Relaxed structures from a DFT study of an N vacancy near the interface of SiO2 on Si3N4

They can include metastable forms and reference structures, such as a clean host or a free molecule. Learned potentials proposed many of the starting structures, and made any amorphous part.

A periodic cell (H22N161O150Si194, charge +3), relaxed in HSE06:
527
Lattice="11.3 11.3 0 -11.3 11.3 0 0.0291 0.0511 25.4063" pbc="T T T"
Si 1.054 19.25 0.004
O 6.311 10.139 0.137
Si -4.425 8.619 0.234
Si 6.872 8.619 0.24
O -5.007 10.134 0.151
N 1.805 6.473 0.346
Si -8.079 9.722 0.322
Si 3.221 9.731 0.301
O -0.79 10.58 0.321
N 1.806 17.78 0.35
O -2.296 5.901 0.365
N -0.572 7.864 0.435
O 10.518 10.571 0.36
O -2.284 17.193 0.364
N -0.571 19.174 0.453
Si -1.645 2.236 0.71
Si -1.657 13.547 0.686
O 4.994 5.919 0.797
N -7.098 8.36 0.812
N 4.197 8.367 0.808
O 5.01 17.217 0.79
N 1.685 9.264 0.879
N 1.695 20.568 0.931
O -0.201 2.93 0.992
O -0.214 14.249 0.96
Si 1.175 2.015 1.074
N -7.528 11.128 1.133
N 3.787 11.144 1.089
Si 1.159 13.327 1.056
Si -5.168 16.101 1.077
Si 6.138 16.087 1.071
N -2.987 3.074 1.293
Si 3.49 3.836 1.323
Si -5.788 10.894 1.303
Si 5.518 10.903 1.28
N -2.998 14.383 1.285
Si 3.493 15.128 1.316
Si -1.276 6.606 1.397
Si -1.284 17.914 1.405
N -5.026 12.32 1.631
N 6.284 12.324 1.629
O -8.727 13.845 1.694
O 2.56 13.849 1.682
N -6.203 14.811 1.725
N 5.101 14.804 1.72
N -4.659 7.955 1.825
N 6.627 7.957 1.828
N -2.024 12.166 1.828
Si -0.667 11.121 1.874
Si 10.645 11.114 1.908
N 9.293 12.165 1.868
N -0.081 5.498 1.996
Si 1.535 6.135 1.961
N -0.083 16.814 2.008
Si 1.538 17.427 1.962
Si -3.513 12.885 2.069
Si 7.791 12.88 2.084
N 0.714 0.865 2.245
N 0.69 12.178 2.209
N 2.73 4.969 2.341
N 2.735 16.265 2.334
N -4.178 5.267 2.425
Si -6.255 8.396 2.361
Si 5.033 8.414 2.365
N -4.184 16.577 2.429
Si 1.311 9.191 2.568
Si 1.328 20.483 2.623
Si 5.531 13.448 2.719
Si -5.769 13.455 2.707
Si -3.255 3.879 2.794
N -6.09 10.03 2.826
N 5.212 10.049 2.8
Si -3.259 15.187 2.785
Si -3.884 6.906 2.927
N -2.134 7.08 2.898
H -1.018 9.052 2.934
N -0.308 9.771 2.856
Si -7.534 10.993 2.914
Si 3.766 11.013 2.876
Si -3.904 18.218 2.941
N -2.148 18.404 2.896
N -0.286 21.077 2.913
H -0.993 20.352 2.976
N 1.477 7.539 3.081
N 1.489 18.831 3.088
Si -0.303 4.598 3.436
N -4.217 13.839 3.408
N 7.088 13.837 3.419
Si -0.312 15.91 3.445
H 3.671 18.116 3.44
H 3.618 6.891 3.463
N 2.394 10.174 3.51
N -8.878 10.143 3.646
N -6.99 12.556 3.626
N 4.317 12.557 3.631
N 0.899 3.411 3.749
N -1.792 3.829 3.727
N -6.887 7.458 3.675
N 4.399 7.486 3.687
N 0.882 14.717 3.738
N -1.804 15.151 3.726
Si 0.723 1.687 3.835
Si 2.393 4.24 3.84
Si 0.719 12.985 3.811
Si 2.39 15.52 3.828
H -1.553 1.848 4.058
H -1.568 13.143 4.069
N -0.822 12.578 4.44
N -0.817 1.308 4.485
Si -1.631 6.676 4.523
Si -1.648 18.016 4.523
N -0.124 5.965 4.641
N -4.446 7.339 4.568
N 6.819 7.367 4.576
N 2.417 5.656 4.74
Si 1.343 6.908 4.714
N 2.414 16.941 4.725
N -0.144 17.291 4.652
Si 1.343 18.186 4.704
N 1.963 12.431 4.898
N 3.444 3.519 4.998
N -9.335 12.431 4.953
N 3.448 14.809 4.977
N -2.836 5.509 5.142
Si -6.027 7.168 5.119
Si 5.239 7.211 5.147
Si 1.9 10.707 5.084
Si 3.529 13.145 5.09
Si -7.777 13.162 5.051
H -3.842 13.745 5.133
N -2.857 16.852 5.119
Si -9.448 10.721 5.183
H 7.452 13.724 5.177
Si -2.235 3.974 5.443
Si -2.254 15.318 5.433
N 0.338 10.394 5.669
N -2.017 7.737 5.84
H -5.777 10.646 5.846
Si -0.995 11.589 5.754
Si 10.247 11.674 5.825
N -2.055 19.095 5.829
N 0.298 21.765 5.766
Si -3.495 6.812 5.913
N -3.211 13.99 5.912
Si 3.31 16.256 5.941
Si -3.521 18.142 5.91
Si 3.312 4.983 5.957
N 4.86 5.668 6.038
N 8.088 13.966 5.953
N 4.854 16.973 6.027
N 1.861 7.672 6.217
N 3.061 10.127 6.245
N -2.35 10.64 6.237
N 1.874 18.971 6.195
H -0.364 4.89 6.313
N 8.903 10.723 6.309
H 5.541 10.664 6.447
H -0.459 16.301 6.366
N -6.202 8.294 6.495
N -1.049 4.208 6.622
N 5.061 8.27 6.553
N -8.32 10.116 6.571
N -7.084 12.782 6.613
N 4.158 12.823 6.685
N -1.132 15.599 6.651
Si -7.896 8.381 6.759
Si 3.352 8.511 6.79
Si -6.803 11.091 6.778
Si -1.969 9.048 6.864
Si -2.063 20.398 6.867
Si 4.259 11.123 6.974
N -0.579 12.131 7.307
N -0.623 0.896 7.403
N 2.302 5.141 7.391
N -4.298 6.534 7.385
Si 0.36 10.626 7.371
N 2.28 16.432 7.355
Si -5.498 16.582 7.423
Si 5.792 16.552 7.418
N -4.294 17.861 7.399
Si -3.8 13.767 7.482
Si 7.438 13.789 7.521
Si 0.234 21.98 7.459
N -5.224 14.827 7.586
N 6.038 14.827 7.609
Si 1.838 6.778 7.74
N -3.583 9.139 7.714
N 7.672 9.183 7.746
Si -3.268 10.86 7.7
Si 1.83 18.04 7.716
Si -4.94 8.114 7.834
Si 6.314 8.142 7.846
Si 7.953 10.913 7.779
N -4.504 12.107 7.788
N -0.531 9.264 7.944
N 6.773 12.181 7.929
Si -6.578 13.799 7.926
N -0.623 20.589 7.958
N 1.621 11.502 8.145
Si 4.645 13.842 8.078
Si -1.04 3.802 8.239
Si -1.066 15.091 8.237
N 3.178 7.665 8.322
N -9.726 11.544 8.262
N 0.56 14.448 8.28
N 3.216 18.905 8.288
N 0.608 3.141 8.366
Si 0.517 12.781 8.403
Si 0.481 1.5 8.514
N -2.418 2.779 8.512
N -6.888 10.762 8.496
N -2.393 14.001 8.488
Si -8.572 10.377 8.561
Si 1.932 15.35 8.625
Si 1.983 4.06 8.655
N 4.191 10.844 8.704
N 4.963 5.527 8.897
N 0.607 6.938 8.95
N -7.956 14.376 8.853
N 3.241 14.384 8.883
N 4.94 16.799 8.859
N 0.54 18.207 8.866
N -2.44 11.167 9.164
N 8.832 11.225 9.239
Si -5.533 11.615 9.156
Si 5.618 11.687 9.234
Si 0.209 19.844 9.219
Si 0.249 8.595 9.299
Si 4.309 7.023 9.438
N -5.664 8.131 9.442
Si 2.575 10.97 9.441
Si 4.347 18.266 9.441
N 5.62 8.152 9.471
N -1.053 4.846 9.589
Si -1.895 12.753 9.569
Si 9.274 12.853 9.618
N -6.048 13.142 9.604
N -1.12 16.155 9.588
H 5.304 16.22 9.606
H -5.737 16.497 9.649
N 1.778 20.693 9.618
N 5.07 13.177 9.711
N 1.69 9.538 9.871
H -1.954 5.003 10.015
N -0.225 12.554 9.963
N -0.31 1.314 10.074
N 1.685 16.158 10.142
N 1.745 4.821 10.182
Si 0.266 5.74 10.207
H -1.926 16.047 10.186
Si 0.21 17.039 10.178
N -4.81 10.635 10.281
N 6.412 10.667 10.304
Si -7.19 14.078 10.31
Si 3.535 13.605 10.423
Si -3.223 11.166 10.676
Si 7.959 11.232 10.7
N 2.39 12.293 10.673
Si -5.394 9.119 10.827
N -0.321 20.101 10.836
N -0.4 8.662 10.883
Si 5.838 9.154 10.852
H -2.467 18.544 10.944
N 3.872 6.523 11.04
H -2.496 7.007 11.027
N -2.863 12.868 10.965
N 8.288 12.953 11.002
N 3.874 17.791 11.019
Si 2.899 16.342 11.333
Si 1.302 20.569 11.274
Si 2.925 5.108 11.372
Si 0.638 12.159 11.372
Si 1.159 9.209 11.468
Si -0.018 0.691 11.569
N 3.608 14.797 11.712
N -7.51 14.87 11.719
Si -1.302 18.972 11.728
N -0.124 6.239 11.838
Si -1.332 7.523 11.763
N -0.143 17.657 11.777
O -4.214 8.744 11.9
O 7.024 8.789 11.936
N -6.793 9.178 11.875
N 4.445 9.185 11.917
N -10.219 10.822 12.068
N -2.568 10.758 12.226
Si -7.505 7.647 12.29
Si 3.756 7.659 12.336
N 0.917 10.672 12.271
N 8.605 10.859 12.272
N 2.071 19.402 12.302
N 2.026 8.008 12.408
Si -2.204 12.477 12.479
Si 8.781 12.584 12.576
N -0.513 12.911 12.582
N -0.821 1.591 12.749
O 2.204 16.799 12.741
O 2.229 5.416 12.799
Si 1.147 18.017 12.866
Si 1.136 6.619 12.954
Si -3.829 9.929 12.997
Si 7.366 9.971 13.039
N -5.175 11.073 12.998
O 5.565 16.015 12.953
O -5.639 16.065 12.965
N 6.016 11.085 13.06
N -1.708 8.151 13.306
Si 4.556 10.238 13.335
Si -6.645 10.251 13.276
Si -6.699 14.884 13.348
Si 4.431 14.867 13.278
N -1.7 19.57 13.285
O -7.996 11.171 13.392
H -1.118 8.945 13.53
O 3.21 11.106 13.534
O -3.248 12.954 13.65
O -5.87 13.55 13.594
O 5.193 13.507 13.637
H -1.059 20.295 13.587
N -6.647 7.067 13.728
Si -9.547 10.82 13.698
N 4.654 7.058 13.752
Si 1.648 10.741 13.809
O 7.809 13.065 13.757
Si -5.307 5.952 13.913
O -3.862 6.739 13.863
Si -4.761 12.441 13.949
Si -5.258 17.318 13.931
O -3.823 18.107 13.872
Si 6.315 12.46 14.036
Si 0.094 13.201 14.137
Si 0.025 1.93 14.192
O 1.128 3.099 14.157
O 1.157 14.402 14.198
O 0.81 18.31 14.427
O 0.798 6.874 14.521
Si -2.902 7.914 14.514
O -10.424 11.89 14.476
Si -2.88 19.299 14.515
O 3.56 3.735 14.599
N -3.738 9.425 14.64
O 0.887 11.874 14.623
O 3.524 15.133 14.628
O 1.527 20.802 14.559
O 1.446 9.414 14.672
N 7.529 9.473 14.673
N 4.806 9.535 14.908
N -6.456 9.573 14.859
Si -6.794 7.942 15.215
O -1.079 13.472 15.186
O -1.072 2.224 15.293
O -5.12 5.175 15.326
Si 4.481 7.91 15.255
O -5.074 16.503 15.324
Si 2.186 3.292 15.405
O -4.892 11.826 15.449
Si 2.195 14.624 15.44
Si 1.515 19.416 15.401
Si 1.487 8.019 15.47
O 6.264 11.823 15.527
Si -5.014 10.19 15.627
Si 6.223 10.179 15.677
O 3.008 7.606 15.803
O 3.021 18.994 15.767
O -2.193 7.723 15.942
O -2.156 19.107 15.934
O -8.936 13.156 16.182
O 2.389 13.202 16.244
O -5.702 7.413 16.308
O 5.601 7.408 16.333
O 1.476 4.349 16.442
O 1.484 15.695 16.465
Si -5.006 5.984 16.72
Si -4.964 17.299 16.73
Si -1.089 13.311 16.79
O -0.799 17.147 16.828
O 0.8 19.64 16.814
Si -1.071 1.989 16.892
O -0.853 5.744 16.852
O 0.803 8.237 16.899
Si -2.03 6.779 17.247
O -5.172 9.969 17.228
O -2.571 12.848 17.155
O 8.737 12.84 17.208
Si -1.992 18.149 17.233
O 0.085 0.936 17.255
O -3.522 6.127 17.347
O 6.113 9.941 17.278
O 0.066 12.303 17.269
O -3.475 17.477 17.328
Si 0.189 4.66 17.441
Si -9.609 12.202 17.375
Si 1.668 12.215 17.376
Si 0.169 15.991 17.409
O -9.313 10.591 17.481
O 1.935 10.589 17.472
O -0.782 14.705 17.501
O -0.694 3.336 17.653
O -5.811 16.429 17.741
O 5.429 16.432 17.737
Si 1.204 9.265 18.11
Si 1.213 20.578 18.093
O -6.604 14.102 18.371
O 4.663 14.088 18.369
O -1.649 7.515 18.647
Si -5.477 10.774 18.617
Si -3.331 13.084 18.551
Si 7.935 13.092 18.582
O -4.016 14.552 18.599
O 7.244 14.555 18.588
O -1.634 18.869 18.646
O -0.224 9.705 18.736
Si 5.807 10.764 18.656
O -4.474 12.001 18.694
O 6.808 11.994 18.717
O -9.023 12.916 18.697
O 2.249 12.877 18.734
Si -5.486 15.215 18.744
Si 5.768 15.215 18.733
O -0.201 21.034 18.737
O -6.929 11.473 18.755
O 4.355 11.456 18.788
O 0.617 5.134 18.903
O 0.549 16.395 18.906
Si 3.811 12.945 19.141
Si -7.462 12.959 19.129
O 2.092 8.417 19.194
O 2.075 19.693 19.165
Si -1.337 8.846 19.544
Si -1.32 20.189 19.556
O -2.255 12.784 19.705
O 9.012 12.812 19.739
O -2.756 9.57 19.767
O 8.559 9.609 19.793
O -5.277 9.837 19.925
O 6.028 9.838 19.967
O 3.84 6.578 20.21
O -5.559 15.935 20.176
O 5.709 15.935 20.167
O 3.821 17.889 20.219
Si 0.749 4.987 20.51
Si 2.51 7.486 20.479
Si 0.718 16.278 20.505
Si 2.482 18.785 20.475
O 1.843 3.819 20.726
O -7.381 13.417 20.669
O 3.913 13.426 20.675
O 1.827 15.124 20.724
O 1.324 6.454 20.936
Si -3.942 9.84 20.852
Si 7.369 9.853 20.883
O 1.294 17.752 20.916
O -0.709 8.741 21.047
Si 4.839 5.623 21.081
Si 4.82 16.926 21.081
O -0.687 20.081 21.057
Si -2.34 12.282 21.241
O -0.636 4.551 21.29
Si 8.949 12.303 21.274
O -0.66 15.85 21.296
Si 3.136 3.25 21.512
O -3.647 11.322 21.488
O 7.652 11.334 21.528
Si 3.121 14.557 21.509
O -1.076 11.352 21.613
O 10.225 11.382 21.629
O 2.884 8.471 21.719
O 2.837 19.78 21.715
O 3.995 4.55 21.961
O -5.513 6.533 21.977
O 5.798 6.538 21.978
O -4.039 8.707 22.006
O 7.283 8.71 22.026
O -2.344 13.7 22.027
O 3.974 15.858 21.964
O -2.342 2.423 22.055
Si -0.471 9.95 22.132
Si -0.468 21.283 22.154
O -10.194 10.294 22.399
O 1.105 10.258 22.364
Si -1.248 3.558 22.461
Si -1.269 14.844 22.454
O -8.634 13.764 22.819
O 2.653 13.77 22.814
Si -4.49 7.397 22.865
Si 6.818 7.398 22.875
O -0.011 2.681 23.001
Si -9.125 9.23 22.975
Si 2.185 9.214 22.959
O -0.024 13.983 22.996
O -3.213 6.478 23.274
O -3.204 17.781 23.282
O -1.171 9.446 23.496
O -1.175 20.776 23.514
Si 1.41 2.937 23.681
O -1.947 4.336 23.701
Si 1.396 14.243 23.675
O -1.98 15.612 23.696
O 1.451 4.615 23.755
O 1.282 8.148 23.793
O 1.442 15.921 23.761
O 1.272 19.478 23.824
O 3.681 6.54 24.009
O 3.674 17.848 24.009
O -8.089 9.839 24.083
O 3.214 9.836 24.062
Si -2.962 5.36 24.429
N -5.182 7.78 24.39
N 6.119 7.776 24.396
Si -2.965 16.657 24.433
Si 2.543 5.502 24.576
Si 2.539 16.804 24.577
H -1.715 1.793 24.747
H -1.74 13.11 24.723
O 1.504 1.889 24.92
O 1.498 13.192 24.907
O -4.365 4.751 25.018
O -4.374 16.064 25.024
Si -6.587 7.157 25.128
Si 4.709 7.161 25.132
Si -1.335 9.262 25.083
Si -1.338 20.566 25.099
O 3.353 4.233 25.186
O 3.359 15.54 25.181
Si 1.083 7.991 25.379
O -2.853 8.892 25.367
O 8.45 8.878 25.38
